Relaxed surfaces of Ba6TiTlRu4O18 (P-3m1)

Miller indices refer to the conventional cell with roughly a = 5.8 Å, c = 15.7 Å. A slab's termination, or an adsorbate's site, needn't be the most stable one. Unless it was free, the lattice is the bulk crystal's, which may come from another functional.

A (0001) slab (24 Ba, 72 O, 16 Ru, 4 Ti and 4 Tl atoms), relaxed in r2SCAN+rVV10:
120
Lattice="5.7404 0 0 0 9.9427 0 0 0 46.8015" pbc="T T F"
Tl 0 0.027 8.122
O 2.87 6.692 9.835
O 1.461 9.1 9.814
O 4.279 9.1 9.814
O 0 1.673 9.864
O 1.383 4.104 9.89
O 4.358 4.104 9.89
Ba 0 6.534 9.944
Ba 2.87 1.738 10.066
Ru 2.87 8.277 10.724
Ru 0 3.314 10.784
Ba 2.87 4.984 12.04
Ba 0 9.925 12.068
O 1.326 2.535 12.231
O 4.415 2.535 12.231
O 0 4.829 12.21
O 1.561 7.532 12.17
O 4.179 7.532 12.17
O 2.87 9.806 12.194
Ru 0 3.302 13.484
Ru 2.87 8.29 13.46
Ba 0 6.624 14.338
Ba 2.87 1.653 14.355
O 1.447 4.147 14.546
O 4.294 4.147 14.546
O 2.87 6.611 14.524
O 1.423 9.115 14.533
O 4.318 9.115 14.533
O 0 1.639 14.553
Ti 2.87 4.967 15.64
Ti 0 9.937 15.65
O 1.447 5.794 16.746
O 4.293 5.794 16.746
O 0 8.295 16.746
O 1.423 0.813 16.754
O 4.317 0.813 16.754
O 2.87 3.325 16.754
Ba 0 3.311 16.949
Ba 2.87 8.28 16.939
Ru 2.87 1.652 17.82
Ru 0 6.625 17.814
O 2.87 0.129 19.09
O 1.55 2.416 19.09
O 4.19 2.416 19.09
O 0 5.1 19.084
O 1.321 7.388 19.084
O 4.42 7.388 19.084
Ba 2.87 4.967 19.232
Ba 0 9.94 19.236
Ru 2.87 1.655 20.528
Ru 0 6.625 20.52
Ba 0 3.312 21.314
Ba 2.87 8.283 21.308
O 1.48 0.852 21.442
O 4.26 0.852 21.442
O 2.87 3.259 21.443
O 1.389 5.823 21.435
O 4.351 5.823 21.435
O 0 8.229 21.436
Tl 2.87 4.977 23.401
Tl 0 9.937 23.401
O 0 1.712 25.359
O 1.39 4.119 25.36
O 4.351 4.119 25.36
O 2.87 6.685 25.365
O 1.481 9.092 25.367
O 4.259 9.092 25.367
Ba 2.87 1.66 25.488
Ba 0 6.632 25.494
Ru 0 3.317 26.274
Ru 2.87 8.289 26.282
Ba 0 0.004 27.569
Ba 2.87 4.974 27.566
O 1.32 2.556 27.712
O 4.42 2.556 27.712
O 0 4.843 27.711
O 1.55 7.526 27.718
O 4.191 7.526 27.718
O 2.87 9.814 27.718
Ru 0 3.32 28.982
Ru 2.87 8.289 28.987
Ba 2.87 1.661 29.853
Ba 0 6.634 29.863
O 0 1.646 30.048
O 1.447 4.159 30.047
O 4.293 4.159 30.047
O 2.87 6.619 30.055
O 1.423 9.121 30.056
O 4.317 9.121 30.056
Ti 0 0.005 31.161
Ti 2.87 4.977 31.152
O 2.87 3.333 32.248
O 1.424 0.825 32.256
O 4.317 0.825 32.256
O 1.447 5.799 32.269
O 4.293 5.799 32.269
O 0 8.303 32.278
Ba 0 3.319 32.447
Ba 2.87 8.29 32.463
Ru 2.87 1.669 33.318
Ru 0 6.625 33.342
O 2.87 0.142 34.592
O 1.544 2.436 34.571
O 4.196 2.436 34.571
O 0 5.109 34.607
O 1.309 7.382 34.632
O 4.432 7.382 34.632
Ba 2.87 4.989 34.734
Ba 0 9.931 34.761
Ru 2.87 1.658 36.017
Ru 0 6.637 36.078
Ba 0 3.234 36.736
O 1.488 0.867 36.911
O 4.253 0.867 36.911
O 2.87 3.298 36.937
Ba 2.87 8.38 36.857
O 1.409 5.814 36.988
O 4.331 5.814 36.988
O 0 8.222 36.967
Tl 2.87 4.944 38.68

A (10-11) slab (36 Ba, 108 O, 24 Ru, 6 Ti and 6 Tl atoms), relaxed in r2SCAN+rVV10 with the first 66 atoms held:
180
Lattice="5.7404 0 0 0 32.5568 0 0 0 29.5251" pbc="T T F"
Ba 0 8.354 12.157
Ba 2.87 24.633 12.157
O 0 15.311 12.634
O 2.87 31.589 12.634
Ba 2.87 15.492 12.706
Ba 0 31.77 12.706
Tl 2.87 5.862 13.098
Tl 0 22.14 13.098
Ba 0 12.51 13.49
Ba 2.87 28.789 13.49
O 2.87 12.691 13.563
O 0 28.97 13.563
Ba 0 3.37 14.039
Ba 2.87 19.648 14.039
O 2.87 3.474 14.128
O 0 19.752 14.128
O 1.549 0.979 14.212
O 4.192 0.979 14.212
O 1.321 17.257 14.212
O 4.419 17.257 14.212
Ba 2.87 9.825 14.369
Ba 0 26.103 14.369
O 1.389 7.466 14.511
O 4.351 7.466 14.511
O 0 9.926 14.54
O 1.481 23.745 14.511
O 4.259 23.745 14.511
O 2.87 26.204 14.54
Ru 0 15.816 14.551
Ru 2.87 32.094 14.551
O 1.447 14.545 15.02
O 4.293 14.545 15.02
O 1.423 30.824 15.02
O 4.317 30.824 15.02
Ru 2.87 2.113 15.376
Ru 0 18.391 15.376
Ti 2.87 13.242 15.465
Ti 0 29.52 15.465
Ru 0 8.093 15.554
Ru 2.87 24.371 15.554
O 1.447 11.939 15.91
O 4.293 11.939 15.91
O 1.423 28.217 15.91
O 4.317 28.217 15.91
O 2.87 0.28 16.391
O 1.481 2.739 16.42
O 4.259 2.739 16.42
Ru 0 10.668 16.38
O 0 16.558 16.391
O 1.389 19.018 16.42
O 4.351 19.018 16.42
Ru 2.87 26.946 16.38
Ba 0 0.381 16.561
Ba 2.87 16.659 16.561
O 1.321 9.227 16.719
O 4.419 9.227 16.719
O 1.549 25.505 16.719
O 4.192 25.505 16.719
O 0 6.731 16.802
O 2.87 23.01 16.802
Ba 2.87 6.836 16.891
Ba 0 23.114 16.891
O 2.87 13.793 17.368
Ba 0 13.974 17.44
O 0 30.071 17.368
Ba 2.87 30.252 17.44
O 0 0.385 8.041
O 2.87 16.664 8.041
Ba 2.87 0.746 8.214
Ba 0 17.024 8.214
Tl 0 7.562 8.331
Tl 2.87 23.841 8.33
O 0 14.155 8.914
O 2.87 30.433 8.914
Ba 2.87 14.152 8.96
Ba 0 30.43 8.96
O 1.368 2.575 9.411
O 4.372 2.575 9.411
O 0 5.204 9.412
O 1.502 18.853 9.411
O 4.238 18.853 9.411
O 2.87 21.482 9.412
Ba 2.87 4.884 9.545
Ba 0 21.162 9.545
O 1.408 8.931 9.703
O 4.333 8.931 9.703
O 1.463 25.209 9.703
O 4.278 25.209 9.703
Ru 0 1.127 9.767
Ba 0 11.363 9.751
O 2.87 11.478 9.753
Ru 2.87 17.405 9.767
Ba 2.87 27.642 9.751
O 0 27.757 9.753
O 1.404 16.084 10.312
O 4.336 16.084 10.312
O 1.466 32.363 10.312
O 4.274 32.363 10.312
Ru 0 3.686 10.536
Ru 2.87 19.964 10.536
Ru 2.87 9.577 10.667
Ti 0 14.761 10.675
Ru 0 25.855 10.667
Ti 2.87 31.039 10.675
O 1.434 13.44 11.193
O 4.306 13.44 11.193
O 1.436 29.718 11.193
O 4.304 29.718 11.193
O 0 1.902 11.616
O 1.392 4.297 11.618
O 4.348 4.297 11.618
Ru 2.87 12.164 11.642
O 2.87 18.181 11.616
O 1.478 20.575 11.618
O 4.263 20.575 11.618
Ru 0 28.443 11.642
Ba 2.87 1.887 11.865
O 2.87 8.229 11.931
O 1.551 10.694 11.888
O 4.189 10.694 11.888
Ba 0 18.165 11.865
O 0 24.507 11.931
O 1.319 26.973 11.888
O 4.422 26.973 11.888
Tl 0 4.342 17.831
Tl 2.87 20.62 17.831
Ba 2.87 11.058 18.194
Ba 0 27.337 18.194
O 0 11.176 18.284
O 2.87 27.454 18.284
Ba 2.87 2.007 18.833
Ba 0 18.286 18.833
O 0 1.96 18.871
O 2.87 18.239 18.871
O 1.569 15.716 19.007
O 4.171 15.716 19.007
O 1.301 31.995 19.007
O 4.439 31.995 19.007
Ba 0 8.296 19.138
Ba 2.87 24.574 19.138
O 2.87 8.407 19.218
O 0 24.685 19.218
O 1.467 5.877 19.348
O 4.274 5.877 19.348
O 1.403 22.155 19.348
O 4.337 22.155 19.348
Ru 2.87 14.271 19.358
Ru 0 30.549 19.358
O 1.359 13.042 19.789
O 4.382 13.042 19.789
O 1.512 29.321 19.789
O 4.229 29.321 19.789
Ti 0 11.653 20.017
Ti 2.87 27.932 20.017
Ru 0 0.654 20.205
Ru 2.87 16.933 20.205
Ru 2.87 6.525 20.412
Ru 0 22.804 20.412
O 1.42 10.44 20.572
O 4.32 10.44 20.572
O 1.45 26.718 20.572
O 4.29 26.718 20.572
Ru 2.87 9.183 20.935
Ru 0 25.462 20.935
O 1.456 1.25 21.08
O 4.284 1.25 21.08
O 2.87 15.065 21.107
O 1.414 17.529 21.08
O 4.326 17.529 21.08
O 0 31.344 21.107
Ba 0 15.241 21.18
Ba 2.87 31.52 21.18
O 1.58 7.773 21.375
O 4.16 7.773 21.375
O 1.29 24.051 21.375
O 4.451 24.051 21.375
Ba 0 5.468 21.547
Ba 2.87 21.747 21.547
O 2.87 5.214 21.659
O 0 21.492 21.659

A (10-10) slab (36 Ba, 108 O, 24 Ru, 6 Ti and 6 Tl atoms), relaxed in r2SCAN+rVV10:
180
Lattice="5.7404 0 0 0 31.0015 0 0 0 32.3712" pbc="T T F"
O 0 5.547 7.772
O 0 21.048 7.772
Ba 2.87 5.191 7.979
Ba 2.87 20.692 7.98
O 1.322 3.234 8.771
O 4.419 3.234 8.771
O 1.322 18.736 8.772
O 4.419 18.736 8.772
Ru 0 4.685 9.372
Ru 0 20.187 9.373
Ru 0 2.097 9.648
Ru 0 17.598 9.648
Ba 0 14.117 9.832
Ba 0 29.618 9.832
O 2.87 14.001 9.874
O 2.87 29.502 9.874
O 1.402 5.622 10.179
O 4.338 5.622 10.179
O 1.402 21.123 10.179
O 4.338 21.123 10.179
O 1.391 0.882 10.356
O 4.349 0.882 10.356
O 1.391 16.383 10.356
O 4.349 16.383 10.356
Tl 2.87 7.694 10.929
Tl 2.87 23.195 10.929
O 0 3.306 11.101
Ti 2.87 15.3 11.114
O 0 18.807 11.101
Ti 2.87 30.801 11.113
Ba 2.87 3.405 11.177
Ba 2.87 18.906 11.178
O 0 11.99 11.389
O 0 27.49 11.389
Ba 2.87 11.756 11.461
Ba 2.87 27.257 11.462
O 1.44 9.539 12.239
O 4.301 9.539 12.239
O 1.425 14.32 12.154
O 4.316 14.32 12.154
O 1.44 25.039 12.239
O 4.301 25.039 12.239
O 1.425 29.821 12.154
O 4.316 29.821 12.154
Ba 0 5.719 12.718
O 2.87 5.829 12.742
Ba 0 21.22 12.718
O 2.87 21.33 12.742
O 2.87 1.086 12.865
Ba 0 1.198 12.917
Ru 0 10.471 12.899
O 2.87 16.587 12.865
Ba 0 16.699 12.917
Ru 0 25.972 12.899
Ru 0 13.222 12.969
Ru 0 28.723 12.969
O 1.56 3.448 13.686
O 4.18 3.448 13.686
O 1.33 11.951 13.677
O 4.411 11.951 13.677
O 1.56 18.948 13.686
O 4.18 18.948 13.686
O 1.33 27.451 13.677
O 4.411 27.451 13.677
Ru 2.87 4.924 14.385
Ru 2.87 20.425 14.386
Ru 2.87 2.171 14.471
Ru 2.87 17.672 14.471
O 0 9.679 14.57
Ba 2.87 14.175 14.582
O 0 14.309 14.618
O 0 25.18 14.571
Ba 2.87 29.676 14.582
O 0 29.81 14.618
Ba 2.87 9.706 14.657
Ba 2.87 25.207 14.658
O 1.478 5.863 15.159
O 4.263 5.863 15.159
O 1.478 21.364 15.159
O 4.263 21.364 15.159
O 1.423 1.099 15.335
O 4.317 1.099 15.335
O 1.423 16.6 15.335
O 4.317 16.6 15.335
O 2.87 3.525 15.951
O 2.87 19.025 15.951
Ba 0 3.647 16.096
Ba 0 19.148 16.096
Ti 0 0 16.186
Tl 0 7.75 16.185
Ti 0 15.501 16.186
Tl 0 23.251 16.186
Ba 0 11.854 16.275
Ba 0 27.355 16.275
O 2.87 11.976 16.42
O 2.87 27.477 16.42
O 1.423 14.402 17.036
O 4.317 14.402 17.036
O 1.423 29.903 17.036
O 4.317 29.903 17.036
O 1.478 9.637 17.212
O 4.263 9.637 17.212
O 1.478 25.138 17.212
O 4.263 25.138 17.212
Ba 2.87 5.795 17.714
Ba 2.87 21.296 17.714
O 0 1.192 17.754
Ba 2.87 1.325 17.79
O 0 5.822 17.8
O 0 16.693 17.754
Ba 2.87 16.826 17.79
O 0 21.322 17.801
Ru 2.87 13.329 17.9
Ru 2.87 28.83 17.9
Ru 2.87 10.577 17.985
Ru 2.87 26.077 17.986
O 1.33 3.55 18.694
O 4.411 3.55 18.694
O 1.56 12.053 18.685
O 4.18 12.053 18.685
O 1.33 19.051 18.694
O 4.411 19.051 18.694
O 1.56 27.554 18.686
O 4.18 27.554 18.686
Ru 0 2.279 19.402
Ru 0 17.78 19.402
Ru 0 5.03 19.472
Ba 0 14.302 19.454
O 2.87 14.414 19.506
Ru 0 20.53 19.473
Ba 0 29.803 19.454
O 2.87 29.915 19.506
O 2.87 9.672 19.629
O 2.87 25.173 19.63
Ba 0 9.782 19.653
Ba 0 25.283 19.653
O 1.44 5.962 20.132
O 4.301 5.962 20.132
O 1.44 21.463 20.133
O 4.301 21.463 20.133
O 1.425 1.181 20.218
O 4.316 1.181 20.218
O 1.425 16.681 20.218
O 4.316 16.681 20.218
Ba 2.87 3.745 20.91
Ba 2.87 19.245 20.91
O 0 3.511 20.982
O 0 19.012 20.982
Ba 2.87 12.095 21.194
Ba 2.87 27.596 21.194
Ti 2.87 0.201 21.258
O 0 12.194 21.27
Ti 2.87 15.701 21.258
O 0 27.695 21.27
Tl 2.87 7.806 21.442
Tl 2.87 23.307 21.442
O 1.391 14.619 22.015
O 4.349 14.619 22.015
O 1.391 30.12 22.016
O 4.349 30.12 22.016
O 1.402 9.878 22.192
O 4.338 9.878 22.192
O 1.402 25.379 22.192
O 4.338 25.379 22.192
Ba 0 1.384 22.539
O 2.87 1.5 22.497
Ba 0 16.884 22.539
O 2.87 17 22.497
Ru 0 13.403 22.723
Ru 0 28.904 22.724
Ru 0 10.815 22.999
Ru 0 26.316 22.999
O 1.322 12.266 23.599
O 4.419 12.266 23.599
O 1.322 27.767 23.6
O 4.419 27.767 23.6
Ba 2.87 10.31 24.391
Ba 2.87 25.811 24.392
O 0 9.953 24.599
O 0 25.455 24.599

A (0001) slab (12 Ba, 36 O, 8 Ru, 2 Ti and 2 Tl atoms, net moment 1 μB), relaxed in r2SCAN+rVV10 with the first 44 atoms held:
60
Lattice="5.7404 0 0 -2.8702 4.9714 0 0 0 44.8423" pbc="T T F"
Ba 0 0 12.062
O -1.321 2.551 12.21
O 1.321 2.551 12.21
O 0 4.84 12.21
Ru 0 3.314 13.479
Ba 2.87 1.657 14.351
O 0 1.643 14.545
O -1.447 4.15 14.545
O 1.447 4.15 14.545
Ti 0 0 15.65
O 1.423 0.822 16.756
O 4.317 0.822 16.756
O 2.87 3.328 16.756
Ba 0 3.314 16.95
Ru 2.87 1.657 17.822
O 2.87 0.131 19.091
O 1.549 2.42 19.091
O 4.192 2.42 19.091
Ba 0 0 19.239
Ru 2.87 1.657 20.526
Ba 0 3.314 21.315
O 1.481 0.855 21.442
O 4.259 0.855 21.442
O 2.87 3.261 21.442
Tl 0 0 23.401
O 0 1.71 25.36
O -1.389 4.116 25.36
O 1.389 4.116 25.36
Ba 2.87 1.657 25.487
Ru 0 3.314 26.275
Ba 0 0 27.562
O -1.321 2.551 27.71
O 1.321 2.551 27.71
O 0 4.84 27.71
Ru 0 3.314 28.979
Ba 2.87 1.657 29.851
O 0 1.643 30.046
O -1.447 4.15 30.046
O 1.447 4.15 30.046
Ti 0 0 31.151
O 1.423 0.822 32.256
O 4.317 0.822 32.256
O 2.87 3.328 32.256
Ba 0 3.314 32.451
Tl 0 0 8.149
O 0 1.697 9.85
O -1.401 4.123 9.85
O 1.401 4.123 9.85
Ba 2.87 1.657 10.156
Ru 0 3.314 10.808
Ru 2.87 1.657 33.34
O 2.87 0.135 34.577
O 1.552 2.418 34.577
O 4.188 2.418 34.577
Ba 0 0 34.784
Ru 2.87 1.657 36.05
O 1.487 0.858 36.921
O 4.254 0.858 36.921
Ba 0 3.314 36.927
O 2.87 3.254 36.921

A (10-11) slab (36 Ba, 108 O, 24 Ru, 6 Ti and 6 Tl atoms), relaxed in r2SCAN+rVV10 with the first 68 atoms held:
180
Lattice="5.7404 0 0 0 32.5568 0 0 0 30.074" pbc="T T F"
Ba 0 8.354 12.157
Ba 2.87 24.633 12.157
O 0 15.311 12.634
O 2.87 31.589 12.634
Ba 2.87 15.492 12.706
Ba 0 31.77 12.706
Tl 2.87 5.862 13.098
Tl 0 22.14 13.098
Ba 0 12.51 13.49
Ba 2.87 28.789 13.49
O 2.87 12.691 13.563
O 0 28.97 13.563
Ba 0 3.37 14.039
Ba 2.87 19.648 14.039
O 2.87 3.474 14.128
O 0 19.752 14.128
O 1.549 0.979 14.212
O 4.192 0.979 14.212
O 1.321 17.257 14.212
O 4.419 17.257 14.212
Ba 2.87 9.825 14.369
Ba 0 26.103 14.369
O 1.389 7.466 14.511
O 4.351 7.466 14.511
O 0 9.926 14.54
O 1.481 23.745 14.511
O 4.259 23.745 14.511
O 2.87 26.204 14.54
Ru 0 15.816 14.551
Ru 2.87 32.094 14.551
O 1.447 14.545 15.02
O 4.293 14.545 15.02
O 1.423 30.824 15.02
O 4.317 30.824 15.02
Ru 2.87 2.113 15.376
Ru 0 18.391 15.376
Ti 2.87 13.242 15.465
Ti 0 29.52 15.465
Ru 0 8.093 15.554
Ru 2.87 24.371 15.554
O 1.447 11.939 15.91
O 4.293 11.939 15.91
O 1.423 28.217 15.91
O 4.317 28.217 15.91
O 2.87 0.28 16.391
O 1.481 2.739 16.42
O 4.259 2.739 16.42
Ru 0 10.668 16.38
O 0 16.558 16.391
O 1.389 19.018 16.42
O 4.351 19.018 16.42
Ru 2.87 26.946 16.38
Ba 0 0.381 16.561
Ba 2.87 16.659 16.561
O 1.321 9.227 16.719
O 4.419 9.227 16.719
O 1.549 25.505 16.719
O 4.192 25.505 16.719
O 0 6.731 16.802
O 2.87 23.01 16.802
Ba 2.87 6.836 16.891
Ba 0 23.114 16.891
O 2.87 13.793 17.368
Ba 0 13.974 17.44
O 0 30.071 17.368
Ba 2.87 30.252 17.44
Tl 0 4.344 17.832
Tl 2.87 20.622 17.832
O 0 0.393 8.043
Ba 2.87 0.75 8.213
Tl 0 7.566 8.333
Tl 2.87 23.856 8.342
O 2.87 30.444 8.913
O 0 13.951 8.996
Ba 2.87 14.079 8.998
Ba 0 30.437 8.957
O 1.368 2.58 9.412
O 4.372 2.58 9.412
O 0 5.208 9.411
O 2.87 21.495 9.427
Ba 2.87 4.888 9.543
O 1.57 18.876 9.5
O 4.17 18.876 9.5
Ba 0 21.028 9.461
O 1.414 8.92 9.715
O 4.326 8.92 9.715
O 1.464 25.227 9.707
O 4.276 25.227 9.707
Ba 2.87 27.649 9.75
Ru 0 1.133 9.769
Ba 0 11.353 9.772
O 2.87 11.492 9.762
O 0 27.77 9.753
Ru 2.87 17.469 9.91
O 1.474 16.048 10.242
O 4.266 16.048 10.242
O 1.466 32.371 10.313
O 4.275 32.371 10.313
Ru 0 3.691 10.537
Ti 0 14.815 10.585
Ru 2.87 20.023 10.583
Ru 2.87 9.572 10.683
Ru 0 25.866 10.671
Ti 2.87 31.045 10.675
O 1.458 13.449 11.222
O 4.282 13.449 11.222
O 1.436 29.727 11.192
O 4.305 29.727 11.192
O 0 1.909 11.618
O 1.393 4.303 11.617
O 4.347 4.303 11.617
Ru 0 28.451 11.641
Ru 2.87 12.17 11.652
O 2.87 18.157 11.7
O 1.466 20.617 11.659
O 4.274 20.617 11.659
Ba 0 18.138 11.795
Ba 2.87 1.89 11.864
O 2.87 8.226 11.945
O 1.554 10.689 11.899
O 4.187 10.689 11.899
O 0 24.527 11.941
O 1.32 26.985 11.89
O 4.421 26.985 11.89
Ba 2.87 11.043 18.187
Ba 0 27.339 18.194
O 0 11.137 18.258
O 2.87 27.456 18.285
Ba 2.87 1.989 18.831
O 0 1.968 18.876
O 2.87 18.233 18.908
Ba 0 18.27 18.852
O 1.551 15.735 18.991
O 4.189 15.735 18.991
O 1.303 31.999 19.008
O 4.437 31.999 19.008
Ba 0 8.364 19.132
Ba 2.87 24.576 19.139
O 2.87 8.41 19.194
O 0 24.69 19.221
O 1.472 5.894 19.295
O 4.269 5.894 19.295
Ru 2.87 14.313 19.273
O 1.403 22.162 19.351
O 4.338 22.162 19.351
Ru 0 30.554 19.359
O 1.443 12.999 19.696
O 4.298 12.999 19.696
O 1.511 29.324 19.789
O 4.229 29.324 19.789
Ti 2.87 27.936 20.017
Ru 0 0.658 20.208
Ru 2.87 16.909 20.213
Ti 0 11.762 20.34
Ru 2.87 6.511 20.377
Ru 0 22.81 20.415
O 1.45 26.723 20.574
O 4.29 26.723 20.574
O 1.483 10.444 20.705
O 4.258 10.444 20.705
Ru 0 25.466 20.937
Ru 2.87 9.063 20.956
O 1.454 1.26 21.088
O 4.286 1.26 21.088
O 2.87 14.958 21.149
O 1.432 17.511 21.12
O 4.309 17.511 21.12
O 0 31.347 21.108
Ba 0 15.239 21.183
Ba 2.87 31.528 21.181
O 1.555 7.69 21.398
O 4.185 7.69 21.398
O 1.29 24.056 21.379
O 4.451 24.056 21.379
Ba 0 5.378 21.461
Ba 2.87 21.735 21.538
O 2.87 5.142 21.559
O 0 21.495 21.66
Ba 2.87 12.431 21.946
O 0 12.548 21.945

A (10-12) slab (36 Ba, 108 O, 24 Ru, 6 Ti and 6 Tl atoms), relaxed in r2SCAN+rVV10 with the first 72 atoms held:
180
Lattice="5.7404 0 0 0 36.831 0 0 0 28.9831" pbc="T T F"
Ba 0 3.021 12.245
Ba 0 21.436 12.245
O 0 0.043 12.287
O 0 18.459 12.287
Ba 2.87 0.199 12.404
Ba 0 15.532 12.395
Ba 2.87 18.615 12.404
Ba 0 33.948 12.395
O 2.87 15.688 12.511
O 2.87 34.104 12.511
Ba 2.87 12.711 12.554
Ba 2.87 31.126 12.554
O 1.481 5.336 12.714
O 4.259 5.336 12.714
O 0 12.764 12.745
O 1.481 23.752 12.714
O 4.259 23.752 12.714
O 0 31.18 12.745
Ru 0 10.733 13.254
Ru 0 29.148 13.254
O 0 9.096 14.11
O 0 27.511 14.11
Ba 2.87 9.174 14.223
Ba 2.87 27.59 14.223
Ru 0 0.039 14.269
O 1.321 1.519 14.312
O 4.419 1.519 14.312
Ru 0 18.454 14.269
O 1.321 19.934 14.312
O 4.419 19.934 14.312
O 1.447 17.105 14.397
O 4.293 17.105 14.397
O 1.447 35.521 14.397
O 4.293 35.521 14.397
Tl 0 6.524 14.492
Ti 2.87 15.731 14.492
Tl 0 24.939 14.492
Ti 2.87 34.147 14.492
O 1.447 14.357 14.586
O 4.293 14.357 14.586
O 1.447 32.773 14.586
O 4.293 32.773 14.586
O 1.321 11.529 14.671
O 4.419 11.529 14.671
Ru 0 13.009 14.714
O 1.321 29.944 14.671
O 4.419 29.944 14.671
Ru 0 31.424 14.714
Ba 2.87 3.873 14.76
Ba 2.87 22.289 14.76
O 0 3.951 14.873
O 0 22.367 14.873
Ru 0 2.315 15.729
Ru 0 20.73 15.729
O 0 0.283 16.239
O 0 18.698 16.239
O 1.481 7.711 16.269
O 4.259 7.711 16.269
O 1.481 26.127 16.269
O 4.259 26.127 16.269
Ba 2.87 0.337 16.429
Ba 2.87 18.752 16.429
O 2.87 15.774 16.472
O 2.87 34.19 16.472
Ba 2.87 12.848 16.579
Ba 0 15.931 16.588
Ba 2.87 31.263 16.579
Ba 0 34.346 16.588
Ba 0 10.027 16.738
O 0 13.004 16.696
Ba 0 28.442 16.738
O 0 31.42 16.696
O 1.435 13.142 7.956
O 4.306 13.142 7.956
O 1.435 31.557 7.956
O 4.306 31.557 7.956
O 0 18.103 8.417
Ba 2.87 18.229 8.434
O 0 36.519 8.417
Ba 2.87 36.645 8.434
Ba 0 15.382 8.452
O 2.87 15.573 8.549
Ba 0 33.798 8.452
O 2.87 33.989 8.549
Ru 2.87 13.501 8.974
Ru 2.87 31.916 8.974
O 2.87 11.875 9.94
O 2.87 30.29 9.94
Ba 0 12.002 10.014
Ba 0 30.418 10.014
Ti 0 0.094 10.172
O 1.479 1.378 10.16
O 4.261 1.378 10.16
Ru 2.87 2.815 10.222
O 1.547 4.256 10.164
O 4.193 4.256 10.164
Ti 0 18.509 10.172
O 1.479 19.794 10.16
O 4.261 19.794 10.16
Ru 2.87 21.23 10.222
O 1.547 22.671 10.164
O 4.193 22.671 10.164
Tl 2.87 9.484 10.313
Tl 2.87 27.899 10.313
O 1.528 14.267 10.466
O 4.212 14.267 10.466
Ru 2.87 15.713 10.544
O 1.46 17.063 10.454
O 4.281 17.063 10.454
O 1.528 32.683 10.466
O 4.212 32.683 10.466
Ru 2.87 34.128 10.544
O 1.46 35.479 10.454
O 4.281 35.479 10.454
Ba 0 6.348 10.677
Ba 0 24.763 10.677
O 2.87 6.717 10.769
O 2.87 25.132 10.769
Ru 2.87 5.038 11.501
Ru 2.87 23.454 11.501
O 2.87 2.952 12.129
O 1.4 10.352 12.063
O 4.341 10.352 12.063
O 2.87 21.368 12.129
O 1.4 28.768 12.063
O 4.341 28.768 12.063
O 1.4 2.695 16.92
O 4.341 2.695 16.92
O 2.87 10.095 16.854
O 1.4 21.11 16.92
O 4.341 21.11 16.92
O 2.87 28.511 16.854
Ru 2.87 8.009 17.482
Ru 2.87 26.424 17.482
O 2.87 6.331 18.214
O 2.87 24.746 18.214
Ba 0 6.699 18.306
Ba 0 25.115 18.306
Ru 2.87 15.75 18.439
Ru 2.87 34.165 18.439
O 1.46 14.4 18.529
O 4.281 14.4 18.529
O 1.528 17.195 18.517
O 4.212 17.195 18.517
O 1.46 32.815 18.529
O 4.281 32.815 18.529
O 1.528 35.611 18.517
O 4.212 35.611 18.517
Tl 2.87 3.564 18.67
Tl 2.87 21.979 18.67
O 1.547 8.791 18.819
O 4.193 8.791 18.819
Ru 2.87 10.232 18.761
O 1.479 11.669 18.823
O 4.261 11.669 18.823
Ti 0 12.954 18.811
O 1.547 27.207 18.819
O 4.193 27.207 18.819
Ru 2.87 28.648 18.761
O 1.479 30.085 18.823
O 4.261 30.085 18.823
Ti 0 31.369 18.811
Ba 0 1.045 18.969
O 2.87 1.172 19.043
Ba 0 19.461 18.969
O 2.87 19.588 19.043
Ru 2.87 17.962 20.009
Ru 2.87 36.378 20.009
O 2.87 15.89 20.434
O 2.87 34.305 20.434
Ba 2.87 13.233 20.549
Ba 0 16.081 20.531
Ba 2.87 31.649 20.549
Ba 0 34.496 20.531
O 0 13.359 20.566
O 0 31.775 20.566
O 1.435 18.321 21.027
O 4.306 18.321 21.027
O 1.435 36.736 21.027
O 4.306 36.736 21.027
